Relaxed structures: P-4m2 InGaAs2(100) [zincblende (110)] on I-42d CuInS2(101)

4 cells of InGaAs2(100) on 3 of CuInS2(101), with [021] along [1-3-1]; the film is strained by +4.5% and −0.1% in the plane and −1.6% along its normal. The learned potential PET-MAD placed the film on the substrate, for up to three pairs of terminations. DFT then relaxed up to 6 Å on each side of the interface, with the rest of the substrate held and the rest of the film rigid, and the same atoms of each slab alone.

The interface (48 As, 30 Cu, 24 Ga, 54 In and 60 S atoms), relaxed in r2SCAN+rVV10:
216
Lattice="8.2456 6.1944 0 -8.2456 6.1944 0 0 0 61.44" pbc="T T F"
S 1.465 2.058 6.706
S -1.284 8.253 6.706
S 4.213 8.253 6.706
Cu -0.006 0.662 7.343
Cu -2.754 6.857 7.343
Cu 2.743 6.857 7.343
Cu 0.31 3.42 7.994
Cu -2.439 9.614 7.994
Cu 3.059 9.614 7.994
S -4.255 5.568 8.173
S 1.242 5.568 8.173
S 6.739 5.568 8.173
In -5.601 7.635 8.754
In -0.104 7.635 8.754
In 5.393 7.635 8.754
S -1.273 3.237 9.538
S 4.224 3.237 9.538
S 1.476 9.432 9.538
In -2.747 5.154 10.122
In 2.75 5.154 10.122
In 0.001 11.348 10.122
S -6.851 7.053 10.861
S -1.354 7.053 10.861
S 4.143 7.053 10.861
Cu 0.013 2.629 11.344
Cu -2.736 8.823 11.344
Cu 2.762 8.823 11.344
S -4.282 4.486 11.956
S 1.215 4.486 11.956
S -1.534 10.68 11.956
Cu -5.497 6.339 12.572
Cu 0 6.339 12.572
Cu 5.497 6.339 12.572
S -1.374 1.927 13.045
S -4.123 8.122 13.045
S 1.374 8.122 13.045
In -2.748 3.852 13.803
In 2.748 3.852 13.803
In 0 10.046 13.803
S -6.712 5.705 14.419
S -1.215 5.705 14.419
S 4.282 5.705 14.419
In 0 1.364 15.035
In -2.748 7.559 15.035
In 2.748 7.559 15.035
S -4.123 3.289 15.794
S 1.374 3.289 15.794
S -1.374 9.483 15.794
Cu -5.497 5.071 16.267
Cu 0 5.071 16.267
Cu 5.497 5.071 16.267
S -4.282 6.925 16.882
S 1.215 6.925 16.882
S 6.712 6.925 16.882
Cu -2.748 2.584 17.498
Cu 2.748 2.584 17.498
Cu 0 8.778 17.498
S -1.374 4.367 17.971
S 4.123 4.367 17.971
S 1.374 10.561 17.971
In 0 0.097 18.73
In -2.748 6.291 18.73
In 2.749 6.291 18.73
S 1.534 1.95 19.346
S -1.215 8.144 19.346
S 4.282 8.144 19.346
In 0 3.803 19.961
In -2.748 9.998 19.961
In 2.748 9.998 19.961
S -4.123 5.728 20.72
S 1.374 5.728 20.72
S 6.871 5.728 20.72
Cu -5.497 7.51 21.193
Cu 0 7.51 21.193
Cu 5.497 7.51 21.193
S -1.534 3.17 21.809
S 3.963 3.17 21.809
S 1.215 9.364 21.809
Cu -2.748 5.023 22.424
Cu 2.748 5.023 22.424
Cu 0 11.217 22.424
S -6.871 6.806 22.897
S -1.374 6.806 22.897
S 4.123 6.806 22.897
In 0 2.536 23.656
In -2.748 8.73 23.656
In 2.748 8.73 23.656
S -3.963 4.389 24.272
S 1.534 4.389 24.272
S -1.215 10.584 24.272
In -5.497 6.243 24.888
In 0 6.243 24.888
In 5.497 6.243 24.888
S -1.355 1.969 25.65
S -4.136 8.182 25.634
S 1.36 8.166 25.663
Cu -2.792 3.692 26.125
Cu 0.008 9.968 26.125
Cu 2.637 3.683 26.202
S -1.532 5.547 26.687
S 3.874 5.587 26.652
S -7.058 5.658 26.717
Cu -2.663 7.474 27.222
Cu 0.017 1.338 27.399
Cu 2.689 7.415 27.402
S 4.062 9.214 27.814
S -1.352 9.262 27.844
S 1.457 3.007 28.069
In 5.468 5.035 28.438
In -5.413 5.076 28.462
In -0.087 4.901 28.58
S -3.805 6.829 29.071
S 6.875 6.898 29.091
S 1.407 6.787 29.241
In -3.024 2.39 29.941
In -0.096 8.76 29.923
In 3.035 2.463 30.017
S -1.518 4.336 30.529
S 4.197 4.638 30.514
S 1.625 10.496 30.463
In 1.702 6.253 31.901
In -2.651 6.082 32.019
As -0.54 1.472 32.064
As 3.796 7.822 32.127
As -0.56 7.671 32.257
In -6.956 5.918 32.407
In 5.686 6.022 32.416
As -4.857 7.493 32.355
As 1.528 4.385 33.924
Ga -0.522 2.845 34.082
As -2.541 4.379 34.101
Ga 3.512 2.901 34.212
Ga 3.691 9.159 34.201
Ga -0.536 9.057 34.297
As -2.613 10.407 34.255
As 1.532 10.402 34.312
In 1.553 5.949 36.104
As -0.524 1.508 36.199
In -6.736 6.02 36.232
In -2.608 5.988 36.181
In 5.67 6.017 36.213
As -4.67 7.659 36.231
As 3.6 7.653 36.188
As -0.523 7.592 36.262
Ga -0.527 2.904 38.23
Ga 3.595 2.904 38.23
As -2.589 4.317 38.23
As 1.534 4.317 38.23
As 5.657 4.317 38.23
Ga -0.527 9.098 38.23
Ga 3.595 9.098 38.23
As 1.534 10.512 38.23
As -0.528 1.468 40.261
In -6.712 6.003 40.261
In -2.589 6.003 40.261
In 1.534 6.003 40.261
In 5.657 6.003 40.261
As -4.65 7.663 40.261
As -0.528 7.663 40.261
As 3.595 7.663 40.261
Ga -0.527 2.904 42.292
Ga 3.595 2.904 42.292
As -2.589 4.317 42.292
As 1.534 4.317 42.292
As 5.657 4.317 42.292
Ga -0.527 9.098 42.292
Ga 3.595 9.098 42.292
As 1.534 10.512 42.292
As -0.528 1.468 44.323
In -6.712 6.003 44.323
In -2.589 6.003 44.323
In 1.534 6.003 44.323
In 5.657 6.003 44.323
As -4.65 7.663 44.323
As -0.528 7.663 44.323
As 3.595 7.663 44.323
Ga -0.527 2.904 46.354
Ga 3.595 2.904 46.354
As -2.589 4.317 46.354
As 1.534 4.317 46.354
As 5.657 4.317 46.354
Ga -0.527 9.098 46.354
Ga 3.595 9.098 46.354
As 1.534 10.512 46.354
As -0.528 1.468 48.385
In -6.712 6.003 48.385
In -2.589 6.003 48.385
In 1.534 6.003 48.385
In 5.657 6.003 48.385
As -4.65 7.663 48.385
As -0.528 7.663 48.385
As 3.595 7.663 48.385
Ga -0.524 2.921 50.39
Ga 3.599 2.921 50.39
As -2.586 4.354 50.448
As 1.537 4.354 50.448
As 5.66 4.354 50.448
Ga -0.524 9.116 50.39
Ga 3.599 9.116 50.39
As 1.537 10.549 50.448
As -0.528 1.442 52.405
As -4.651 7.637 52.405
As -0.528 7.637 52.405
As 3.595 7.637 52.405
In -6.709 5.98 52.578
In -2.587 5.98 52.578
In 1.536 5.98 52.578
In 5.659 5.98 52.578
Ga -0.53 3.295 53.992
Ga 3.592 3.295 53.992
Ga -0.53 9.489 53.992
Ga 3.592 9.489 53.992
As -2.592 4.419 54.743
As 1.53 4.419 54.743
As 5.653 4.419 54.743
As 1.531 10.613 54.743

The strained slab of P-4m2 InGaAs2(100) [zincblende (110)] alone (48 As, 24 Ga and 24 In atoms), relaxed in r2SCAN+rVV10:
96
Lattice="8.2456 6.1944 0 -8.2456 6.1944 0 0 0 35.84" pbc="T T F"
As -0.532 1.642 6.548
As -4.655 7.836 6.548
As -0.532 7.836 6.548
As 3.59 7.836 6.548
In -6.717 6.416 7.186
In -2.594 6.416 7.185
In 1.529 6.416 7.186
In 5.652 6.416 7.186
Ga -0.532 2.878 8.679
Ga 3.591 2.878 8.679
As -2.593 4.302 8.703
As 1.53 4.302 8.703
As 5.653 4.302 8.703
Ga -0.532 9.073 8.679
Ga 3.591 9.073 8.679
As 1.53 10.497 8.703
As -0.533 1.479 10.761
In -6.718 5.999 10.771
In -2.595 5.999 10.771
In 1.528 5.999 10.771
In 5.651 5.999 10.771
As -4.656 7.673 10.761
As -0.533 7.673 10.761
As 3.59 7.673 10.761
Ga -0.534 2.897 12.793
Ga 3.588 2.897 12.793
As -2.596 4.311 12.793
As 1.527 4.311 12.793
As 5.65 4.311 12.793
Ga -0.534 9.092 12.793
Ga 3.588 9.092 12.793
As 1.527 10.506 12.793
As -0.535 1.462 14.823
In -6.719 5.997 14.824
In -2.596 5.997 14.824
In 1.527 5.997 14.824
In 5.65 5.997 14.824
As -4.657 7.657 14.823
As -0.535 7.657 14.823
As 3.588 7.657 14.823
Ga -0.534 2.897 16.854
Ga 3.588 2.897 16.854
As -2.596 4.311 16.855
As 1.527 4.311 16.855
As 5.65 4.311 16.855
Ga -0.534 9.092 16.854
Ga 3.588 9.092 16.854
As 1.527 10.506 16.855
As -0.535 1.462 18.885
In -6.719 5.997 18.885
In -2.596 5.997 18.885
In 1.527 5.997 18.885
In 5.65 5.997 18.885
As -4.657 7.657 18.885
As -0.535 7.657 18.885
As 3.588 7.657 18.885
Ga -0.534 2.897 20.916
Ga 3.588 2.897 20.916
As -2.596 4.311 20.916
As 1.527 4.311 20.916
As 5.65 4.311 20.916
Ga -0.534 9.092 20.916
Ga 3.588 9.092 20.916
As 1.527 10.506 20.916
As -0.535 1.462 22.947
In -6.719 5.997 22.947
In -2.596 5.997 22.947
In 1.527 5.997 22.947
In 5.65 5.997 22.947
As -4.657 7.657 22.947
As -0.535 7.657 22.947
As 3.588 7.657 22.947
Ga -0.531 2.915 24.953
Ga 3.592 2.915 24.953
As -2.593 4.348 25.01
As 1.53 4.348 25.01
As 5.653 4.348 25.01
Ga -0.531 9.11 24.953
Ga 3.592 9.11 24.953
As 1.53 10.543 25.01
As -0.535 1.436 26.967
As -4.658 7.63 26.967
As -0.535 7.63 26.967
As 3.588 7.63 26.967
In -6.716 5.974 27.14
In -2.594 5.974 27.14
In 1.529 5.974 27.14
In 5.652 5.974 27.14
Ga -0.537 3.289 28.554
Ga 3.585 3.289 28.554
Ga -0.537 9.483 28.554
Ga 3.585 9.483 28.554
As -2.599 4.413 29.306
As 1.524 4.413 29.306
As 5.646 4.413 29.306
As 1.524 10.607 29.306

The interface (48 As, 30 Cu, 24 Ga, 54 In and 60 S atoms), relaxed in r2SCAN+rVV10:
216
Lattice="8.2456 6.1944 0 -8.2456 6.1944 0 0 0 61.44" pbc="T T F"
S 1.465 2.058 6.685
S -1.284 8.253 6.685
S 4.213 8.253 6.685
Cu -0.006 0.662 7.322
Cu -2.754 6.857 7.322
Cu 2.743 6.857 7.322
Cu 0.31 3.42 7.973
Cu -2.439 9.614 7.973
Cu 3.059 9.614 7.973
S -4.255 5.568 8.152
S 1.242 5.568 8.152
S 6.739 5.568 8.152
In -5.601 7.635 8.733
In -0.104 7.635 8.733
In 5.393 7.635 8.733
S -1.273 3.237 9.517
S 4.224 3.237 9.517
S 1.476 9.432 9.517
In -2.747 5.154 10.101
In 2.75 5.154 10.101
In 0.001 11.348 10.101
S -6.851 7.053 10.84
S -1.354 7.053 10.84
S 4.143 7.053 10.84
Cu 0.013 2.629 11.323
Cu -2.736 8.823 11.323
Cu 2.762 8.823 11.323
S -4.282 4.486 11.935
S 1.215 4.486 11.935
S -1.534 10.68 11.935
Cu -5.497 6.339 12.551
Cu 0 6.339 12.551
Cu 5.497 6.339 12.551
S -1.374 1.927 13.024
S -4.123 8.122 13.024
S 1.374 8.122 13.024
In -2.748 3.852 13.782
In 2.748 3.852 13.782
In 0 10.046 13.782
S -6.712 5.705 14.398
S -1.215 5.705 14.398
S 4.282 5.705 14.398
In 0 1.364 15.014
In -2.748 7.559 15.014
In 2.748 7.559 15.014
S -4.123 3.289 15.773
S 1.374 3.289 15.773
S -1.374 9.483 15.773
Cu -5.497 5.071 16.245
Cu 0 5.071 16.245
Cu 5.497 5.071 16.245
S -4.282 6.925 16.861
S 1.215 6.925 16.861
S 6.712 6.925 16.861
Cu -2.748 2.584 17.477
Cu 2.748 2.584 17.477
Cu 0 8.778 17.477
S -1.374 4.367 17.95
S 4.123 4.367 17.95
S 1.374 10.561 17.95
In 0 0.097 18.709
In -2.748 6.291 18.709
In 2.749 6.291 18.709
S 1.534 1.95 19.324
S -1.215 8.144 19.324
S 4.282 8.144 19.324
In 0 3.803 19.94
In -2.748 9.998 19.94
In 2.748 9.998 19.94
S -4.123 5.728 20.699
S 1.374 5.728 20.699
S 6.871 5.728 20.699
Cu -5.497 7.51 21.172
Cu 0 7.51 21.172
Cu 5.497 7.51 21.172
S -1.534 3.17 21.788
S 3.963 3.17 21.788
S 1.215 9.364 21.788
Cu -2.748 5.023 22.403
Cu 2.748 5.023 22.403
Cu 0 11.217 22.403
S -6.871 6.806 22.876
S -1.374 6.806 22.876
S 4.123 6.806 22.876
In 0 2.536 23.635
In -2.748 8.73 23.635
In 2.748 8.73 23.635
S -3.963 4.389 24.251
S 1.534 4.389 24.251
S -1.215 10.584 24.251
In -5.497 6.243 24.866
In 0 6.243 24.866
In 5.497 6.243 24.866
S -1.411 2.003 25.595
S -4.133 8.156 25.608
S 1.386 8.173 25.63
Cu 2.809 3.8 26.069
Cu -0.021 9.927 26.104
Cu -2.829 3.746 26.178
S -6.993 5.544 26.726
S -1.522 5.582 26.718
S 3.953 5.675 26.719
Cu 0.027 1.226 27.178
Cu -2.859 7.351 27.354
Cu 2.77 7.555 27.371
S 1.408 3.009 27.712
S -1.555 9.248 27.673
S -4.081 3.086 28.009
In 0.212 5.052 28.424
In 5.591 5.117 28.519
In -5.6 4.941 28.732
S 7.142 6.914 29.067
S 1.484 6.98 29.167
S -3.95 6.717 29.253
In 2.782 2.4 29.666
In -0.366 8.51 29.693
In -2.459 2.58 29.862
S 3.919 4.632 30.315
S 0.726 10.751 30.349
S -1.048 4.637 30.529
As 2.491 8.292 32.109
As -1.617 8.553 32.093
As 2.2 2.356 32.222
Ga 4.437 3.611 32.328
Ga 0.031 3.617 32.383
As -1.963 2.151 32.464
Ga 0.576 9.768 32.501
Ga -3.968 3.353 33.039
In -1.688 6.83 34.117
In 2.392 6.737 34.204
In -5.959 6.819 34.225
As 0.286 5.136 34.302
As 4.379 5.012 34.353
As -3.828 5.291 34.418
In 6.441 6.57 34.368
As 0.347 11.292 34.386
As -1.77 2.229 36.293
As 2.327 2.25 36.308
Ga 0.274 3.676 36.322
As -1.758 8.412 36.27
As 2.366 8.401 36.297
Ga 4.415 3.608 36.364
Ga -3.834 3.662 36.362
Ga 0.311 9.817 36.368
As -3.833 5.098 38.354
As 0.29 5.098 38.354
As 4.413 5.098 38.354
In -5.894 6.757 38.354
In -1.771 6.757 38.354
In 2.352 6.757 38.354
In 6.475 6.757 38.354
As 0.29 11.293 38.354
As -1.771 2.249 40.385
As 2.352 2.249 40.385
Ga -3.832 3.663 40.385
Ga 0.291 3.663 40.385
Ga 4.413 3.663 40.385
As -1.771 8.443 40.385
As 2.352 8.443 40.385
Ga 0.291 9.857 40.385
As -3.833 5.098 42.416
As 0.29 5.098 42.416
As 4.413 5.098 42.416
In -5.894 6.757 42.416
In -1.771 6.757 42.416
In 2.352 6.757 42.416
In 6.475 6.757 42.416
As 0.29 11.293 42.416
As -1.771 2.249 44.447
As 2.352 2.249 44.447
Ga -3.832 3.663 44.446
Ga 0.291 3.663 44.446
Ga 4.413 3.663 44.446
As -1.771 8.443 44.447
As 2.352 8.443 44.447
Ga 0.291 9.857 44.446
As -3.833 5.098 46.477
As 0.29 5.098 46.477
As 4.413 5.098 46.477
In -5.894 6.757 46.477
In -1.771 6.757 46.477
In 2.352 6.757 46.477
In 6.475 6.757 46.477
As 0.29 11.293 46.477
As -1.771 2.249 48.508
As 2.352 2.249 48.508
Ga -3.832 3.663 48.508
Ga 0.291 3.663 48.508
Ga 4.413 3.663 48.508
As -1.771 8.443 48.508
As 2.352 8.443 48.508
Ga 0.291 9.857 48.508
As -3.831 5.077 50.544
As 0.292 5.077 50.544
As 4.414 5.077 50.544
In -5.892 6.752 50.522
In -1.769 6.752 50.522
In 2.354 6.752 50.522
In 6.477 6.752 50.522
As 0.292 11.271 50.544
As -1.77 2.255 52.589
As 2.353 2.255 52.589
Ga -3.83 3.672 52.625
Ga 0.293 3.672 52.625
Ga 4.416 3.672 52.625
As -1.77 8.449 52.589
As 2.353 8.449 52.589
Ga 0.293 9.866 52.625
In -5.898 6.337 54.114
In -1.776 6.337 54.114
In 2.347 6.337 54.114
In 6.47 6.337 54.114
As -3.837 4.916 54.763
As 0.285 4.916 54.763
As 4.408 4.916 54.763
As 0.285 11.11 54.763

The strained slab of P-4m2 InGaAs2(100) [zincblende (110)] alone (48 As, 24 Ga and 24 In atoms), relaxed in r2SCAN+rVV10:
96
Lattice="8.2456 6.1944 0 -8.2456 6.1944 0 0 0 35.84" pbc="T T F"
As -1.79 2.145 6.545
As 2.336 2.144 6.545
As -1.787 8.336 6.543
As 2.333 8.336 6.544
Ga -3.852 3.251 7.311
Ga 0.273 3.251 7.311
Ga -3.847 9.445 7.311
Ga 0.273 9.446 7.311
In -5.909 6.776 8.706
In -1.786 6.776 8.705
In 2.336 6.775 8.706
In 6.459 6.777 8.706
As -3.848 5.127 8.879
As 0.275 5.127 8.879
As 4.398 5.127 8.879
As 0.275 11.322 8.879
As -1.787 2.215 10.826
As 2.337 2.215 10.826
As -1.786 8.408 10.826
As 2.336 8.408 10.826
Ga -3.848 3.644 10.893
Ga 0.275 3.643 10.894
Ga 4.398 3.644 10.894
Ga 0.275 9.838 10.894
As -3.849 5.097 12.893
As 0.274 5.097 12.893
As 4.397 5.097 12.893
In -5.91 6.756 12.893
In -1.787 6.756 12.893
In 2.335 6.756 12.893
In 6.458 6.756 12.893
As 0.274 11.291 12.893
As -1.788 2.248 14.925
As 2.335 2.248 14.925
Ga -3.849 3.662 14.924
Ga 0.274 3.662 14.924
Ga 4.397 3.661 14.924
As -1.788 8.442 14.925
As 2.335 8.442 14.925
Ga 0.274 9.856 14.924
As -3.849 5.097 16.955
As 0.274 5.097 16.955
As 4.397 5.097 16.955
In -5.91 6.756 16.955
In -1.787 6.756 16.955
In 2.335 6.756 16.955
In 6.458 6.756 16.955
As 0.274 11.291 16.955
As -1.788 2.248 18.986
As 2.335 2.248 18.986
Ga -3.849 3.662 18.986
Ga 0.274 3.662 18.986
Ga 4.397 3.661 18.986
As -1.788 8.442 18.986
As 2.335 8.442 18.986
Ga 0.274 9.856 18.986
As -3.849 5.097 21.017
As 0.274 5.097 21.017
As 4.397 5.097 21.017
In -5.91 6.756 21.017
In -1.787 6.756 21.017
In 2.335 6.756 21.017
In 6.458 6.756 21.017
As 0.274 11.291 21.017
As -1.788 2.248 23.048
As 2.335 2.248 23.048
Ga -3.849 3.662 23.048
Ga 0.274 3.662 23.048
Ga 4.397 3.661 23.048
As -1.788 8.442 23.048
As 2.335 8.442 23.048
Ga 0.274 9.856 23.048
As -3.848 5.075 25.084
As 0.275 5.075 25.084
As 4.398 5.075 25.084
In -5.908 6.75 25.061
In -1.785 6.75 25.061
In 2.338 6.75 25.061
In 6.46 6.75 25.061
As 0.275 11.27 25.084
As -1.786 2.253 27.129
As 2.337 2.253 27.129
As -1.786 8.447 27.129
As 2.337 8.447 27.129
Ga -3.846 3.67 27.165
Ga 0.277 3.67 27.165
Ga 4.4 3.67 27.165
Ga 0.277 9.865 27.165
In -5.915 6.335 28.654
In -1.792 6.335 28.654
In 2.331 6.335 28.654
In 6.453 6.335 28.654
As -3.854 4.914 29.303
As 0.269 4.914 29.303
As 4.392 4.914 29.303
As 0.269 11.108 29.303

The interface (48 As, 30 Cu, 24 Ga, 54 In and 60 S atoms), relaxed in r2SCAN+rVV10:
216
Lattice="8.2456 6.1944 0 -8.2456 6.1944 0 0 0 61.44" pbc="T T F"
S -4.144 5.666 6.789
S 1.353 5.666 6.789
S 6.85 5.666 6.789
S -1.138 3.288 7.99
S 4.359 3.288 7.99
S 1.611 9.483 7.99
In -5.107 7.411 8.074
In 0.39 7.411 8.074
In 5.887 7.411 8.074
In -2.731 5.019 8.654
In 2.766 5.019 8.654
In 0.017 11.214 8.654
S -6.98 7.021 9.572
S -1.483 7.021 9.572
S 4.014 7.021 9.572
Cu -0.102 2.672 9.929
Cu -2.851 8.867 9.929
Cu 2.646 8.867 9.929
S -4.26 4.461 10.573
S 1.237 4.461 10.573
S -1.512 10.655 10.573
Cu -5.479 6.309 11.176
Cu 0.018 6.309 11.176
Cu 5.515 6.309 11.176
S -1.388 1.922 11.685
S -4.137 8.117 11.685
S 1.36 8.117 11.685
In -2.748 3.852 12.433
In 2.748 3.852 12.433
In 0 10.046 12.433
S -6.712 5.705 13.049
S -1.215 5.705 13.049
S 4.282 5.705 13.049
In 0 1.364 13.665
In -2.748 7.559 13.665
In 2.748 7.559 13.665
S -4.123 3.289 14.424
S 1.374 3.289 14.424
S -1.374 9.483 14.424
Cu -5.497 5.071 14.896
Cu 0 5.071 14.896
Cu 5.497 5.071 14.896
S -4.282 6.925 15.512
S 1.215 6.925 15.512
S 6.712 6.925 15.512
Cu -2.748 2.584 16.128
Cu 2.748 2.584 16.128
Cu 0 8.778 16.128
S -1.374 4.367 16.601
S 4.123 4.367 16.601
S 1.374 10.561 16.601
In 0 0.097 17.36
In -2.748 6.291 17.36
In 2.749 6.291 17.36
S 1.534 1.95 17.975
S -1.215 8.144 17.975
S 4.282 8.144 17.975
In 0 3.803 18.591
In -2.748 9.998 18.591
In 2.748 9.998 18.591
S -4.123 5.728 19.35
S 1.374 5.728 19.35
S 6.871 5.728 19.35
Cu -5.497 7.51 19.823
Cu 0 7.51 19.823
Cu 5.497 7.51 19.823
S -1.534 3.17 20.439
S 3.963 3.17 20.439
S 1.215 9.364 20.439
Cu -2.748 5.023 21.054
Cu 2.748 5.023 21.054
Cu 0 11.217 21.054
S -6.871 6.806 21.527
S -1.374 6.806 21.527
S 4.123 6.806 21.527
In 0 2.536 22.286
In -2.748 8.73 22.286
In 2.748 8.73 22.286
S -3.963 4.389 22.902
S 1.534 4.389 22.902
S -1.215 10.584 22.902
In -5.497 6.243 23.517
In 0 6.243 23.517
In 5.497 6.243 23.517
S -1.374 1.972 24.276
S -4.123 8.167 24.276
S 1.374 8.167 24.276
Cu -2.748 3.755 24.749
Cu 2.748 3.755 24.749
Cu 0 9.95 24.749
S -7.031 5.609 25.365
S -1.534 5.609 25.365
S 3.963 5.609 25.365
Cu -0.012 1.263 25.989
Cu -2.806 7.425 26.047
Cu 2.805 7.51 25.96
S -1.402 9.217 26.425
S 1.457 2.958 26.476
S -4.073 3.072 26.501
In 0.088 4.917 27.089
In 5.447 4.911 27.221
In -5.434 5.011 27.164
S 1.56 6.808 27.768
S 6.869 6.883 27.75
S -3.911 6.806 27.999
In 0.031 8.662 28.378
In 2.682 2.38 28.606
In -2.75 2.576 28.591
S 1.213 10.76 28.998
S -1.215 4.478 29.124
S 4.101 4.349 29.237
Cu 0.155 0.346 29.317
Cu 2.557 6.035 29.665
Cu -2.503 6.283 29.726
S 3.744 8.18 30.261
Cu 0.703 4.303 30.415
S -1.266 8.13 30.402
S 1.044 2.039 30.472
Cu -2.329 10.068 30.506
Cu 2.645 10.057 30.582
As 6.237 5.673 31.935
As 1.824 5.739 31.969
As -2.247 5.521 32.091
Ga 4.12 6.96 32.242
Ga 0.183 0.639 32.343
As -6.076 5.413 32.254
Ga -0.285 7.013 32.357
Ga -4.157 6.715 32.848
In 1.904 4.021 34.032
In -2.182 3.848 34.128
In -2.095 10.28 34.068
As -0.056 2.264 34.188
As 4.034 8.386 34.257
As -0.146 8.528 34.276
As -4.206 8.654 34.256
In 1.995 10.03 34.296
Ga -0.083 0.845 36.242
As -6.266 5.63 36.244
As -2.162 5.581 36.177
As 1.945 5.603 36.179
As 6.106 5.62 36.219
Ga -0.12 7.023 36.247
Ga -4.204 7.058 36.241
Ga 4.03 6.988 36.272
As -0.096 2.285 38.258
In -2.157 3.944 38.258
In 1.966 3.944 38.258
As -4.218 8.479 38.258
As -0.096 8.479 38.258
As 4.027 8.479 38.258
In -2.157 10.138 38.258
In 1.966 10.138 38.258
Ga -0.095 0.85 40.289
As -6.28 5.63 40.289
As -2.157 5.63 40.289
As 1.966 5.63 40.289
As 6.089 5.63 40.289
Ga -4.218 7.044 40.289
Ga -0.095 7.044 40.289
Ga 4.028 7.044 40.289
As -0.096 2.285 42.32
In -2.157 3.944 42.32
In 1.966 3.944 42.32
As -4.218 8.479 42.32
As -0.096 8.479 42.32
As 4.027 8.479 42.32
In -2.157 10.138 42.32
In 1.966 10.138 42.32
Ga -0.095 0.85 44.351
As -6.28 5.63 44.351
As -2.157 5.63 44.351
As 1.966 5.63 44.351
As 6.089 5.63 44.351
Ga -4.218 7.044 44.351
Ga -0.095 7.044 44.351
Ga 4.028 7.044 44.351
As -0.096 2.285 46.382
In -2.157 3.944 46.382
In 1.966 3.944 46.382
As -4.218 8.479 46.382
As -0.096 8.479 46.382
As 4.027 8.479 46.382
In -2.157 10.138 46.382
In 1.966 10.138 46.382
Ga -0.095 0.85 48.413
As -6.28 5.63 48.413
As -2.157 5.63 48.413
As 1.966 5.63 48.413
As 6.089 5.63 48.413
Ga -4.218 7.044 48.413
Ga -0.095 7.044 48.413
Ga 4.028 7.044 48.413
As -0.094 2.264 50.448
In -2.155 3.938 50.426
In 1.968 3.938 50.426
As -4.217 8.458 50.448
As -0.094 8.458 50.448
As 4.028 8.458 50.448
In -2.155 10.133 50.426
In 1.968 10.133 50.426
Ga -0.093 0.858 52.53
As -6.278 5.636 52.494
As -2.155 5.636 52.494
As 1.967 5.636 52.494
As 6.09 5.636 52.494
Ga -4.215 7.053 52.53
Ga -0.093 7.053 52.53
Ga 4.03 7.053 52.53
In -2.162 3.523 54.018
In 1.961 3.523 54.018
In -2.162 9.718 54.018
In 1.961 9.718 54.018
As -0.1 2.102 54.667
As -4.223 8.296 54.667
As -0.1 8.296 54.667
As 4.022 8.296 54.667
